Relaxed surfaces of ClCdSe4Zn3H (P21/m)

Miller indices refer to the conventional cell with roughly a = 4.0 Å, b = 4.0 Å, c = 28.2 Å, beta = 91.0°. A slab's termination, or an adsorbate's site, needn't be the most stable one. Unless it was free, the lattice is the bulk crystal's, which may come from another functional.

A (001) slab (2 Cd, 2 Cl, 2 H, 8 Se and 6 Zn atoms), relaxed in r2SCAN+rVV10:
20
Lattice="4.0021 0 0 0 4.0355 0 0 0 40.3312" pbc="T T F"
H 1.315 3.027 7.027
Se 2.675 3.027 7.586
Zn 2.474 1.009 8.997
Se 0.481 1.009 10.399
Zn 0.489 3.027 11.787
Se 2.489 3.027 13.19
Zn 2.489 1.009 14.579
Se 0.488 1.009 15.972
Cd 0.489 3.027 17.629
Cl 2.49 3.027 19.1
Cl 0.493 1.009 21.231
Cd 2.494 1.009 22.703
Se 2.495 3.027 24.359
Zn 0.494 3.027 25.752
Se 0.494 1.009 27.141
Zn 2.494 1.009 28.544
Se 2.502 3.027 29.932
Zn 0.509 3.027 31.335
Se 0.308 1.009 32.745
H 1.668 1.009 33.304

A (001) slab (4 Cd, 4 Cl, 4 H, 16 Se and 12 Zn atoms), relaxed in r2SCAN+rVV10 with the first 22 atoms held:
40
Lattice="4.0021 0 0 0 4.0355 0 0 0 67.9072" pbc="T T F"
H 2.234 1.009 19.11
H 1.258 3.027 20.978
Se 2.642 3.027 21.47
Zn 2.482 1.009 22.877
Se 0.488 1.009 24.273
Zn 0.493 3.027 25.651
Se 2.494 3.027 27.045
Zn 2.493 1.009 28.424
Se 0.492 1.009 29.812
Cd 0.492 3.027 31.446
Cl 2.493 3.027 32.898
Cl 0.49 1.009 35.009
Cd 2.491 1.009 36.461
Se 2.491 3.027 38.095
Zn 0.49 3.027 39.483
Se 0.489 1.009 40.862
Zn 2.49 1.009 42.256
Se 2.495 3.027 43.634
Zn 0.501 3.027 45.03
Se 0.341 1.009 46.437
H 1.725 1.009 46.929
H 0.749 3.027 48.797
Cl 1.07 1.009 7.016
Cd 3.071 1.009 8.504
Se 3.07 3.027 10.161
Zn 1.068 3.027 11.555
Se 1.067 1.009 12.944
Zn 3.067 1.009 14.347
Se 3.076 3.027 15.734
Zn 1.084 3.027 17.136
Se 0.878 1.009 18.539
Se 2.105 3.027 49.368
Zn 1.899 1.009 50.772
Se 3.91 1.009 52.173
Zn 3.918 3.027 53.56
Se 1.916 3.027 54.963
Zn 1.915 1.009 56.353
Se 3.916 1.009 57.746
Cd 3.914 3.027 59.404
Cl 1.914 3.027 60.891
